Relaxed structures: Im-3m Cs(111) on Fm-3m Ag(111)

1 cell of Cs(111) on 9 of Ag(111), with [1-10] along [10-1]; the film is strained by −0.6% and −0.6% in the plane and +0.7% along its normal. The learned potential PET-MAD placed the film on the substrate, for up to three pairs of terminations. DFT then relaxed up to 6 Å on each side of the interface, with the rest of the substrate held and the rest of the film rigid, and the same atoms of each slab alone.

The interface (Ag45Cs7), relaxed in r2SCAN+rVV10:
52
Lattice="8.6606 0 0 -4.3303 7.5003 0 0 0 35.84" pbc="T T F"
Ag 0.001 1.666 7
Ag 2.888 1.666 7
Ag 5.775 1.666 7
Ag -1.442 4.166 7
Ag 1.445 4.166 7
Ag 4.332 4.166 7
Ag -2.886 6.666 7
Ag 0.001 6.666 7
Ag 2.888 6.666 7
Ag 1.445 2.496 9.359
Ag 4.332 2.496 9.359
Ag 7.218 2.496 9.359
Ag 0.001 4.996 9.359
Ag 2.888 4.996 9.359
Ag 5.775 4.996 9.359
Ag -1.442 7.497 9.359
Ag 1.445 7.497 9.359
Ag 4.332 7.497 9.359
Ag 1.443 0.833 11.709
Ag 4.33 0.833 11.709
Ag 7.217 0.833 11.709
Ag 0 3.334 11.709
Ag 2.887 3.334 11.709
Ag 5.774 3.334 11.709
Ag -1.443 5.834 11.709
Ag 1.443 5.834 11.709
Ag 4.33 5.834 11.709
Ag 2.894 1.644 14.046
Ag 5.814 1.644 14.047
Ag 0.023 1.674 14.039
Ag -1.438 4.144 14.042
Ag 1.484 4.144 14.046
Ag 4.354 4.171 14.049
Ag -2.84 6.641 14.041
Ag 2.89 6.643 14.036
Ag 0.023 6.672 14.046
Ag 4.347 2.486 16.318
Ag 0.011 4.987 16.309
Ag -4.309 7.481 16.279
Ag -1.426 2.493 16.488
Ag 1.463 2.492 16.487
Ag -2.868 4.992 16.5
Ag 2.906 4.992 16.49
Ag -1.425 7.493 16.501
Ag 1.463 7.493 16.49
Cs -0.057 0.235 19.483
Cs 4.397 2.616 19.609
Cs 0.229 5.073 19.58
Cs -2.538 6.492 23.539
Cs 1.8 3.997 25.449
Cs 6.125 1.493 27.127
Cs -2.528 6.507 28.806

The strained slab of Im-3m Cs(111) alone (Cs7), relaxed in r2SCAN+rVV10:
7
Lattice="8.6606 0 0 -4.3303 7.5003 0 0 0 24" pbc="T T F"
Cs -2.558 6.535 6.75
Cs 1.769 4.017 8.439
Cs 6.099 1.519 10.149
Cs -2.552 6.501 11.983
Cs 1.786 4.005 13.893
Cs 6.111 1.502 15.571
Cs -2.541 6.516 17.25
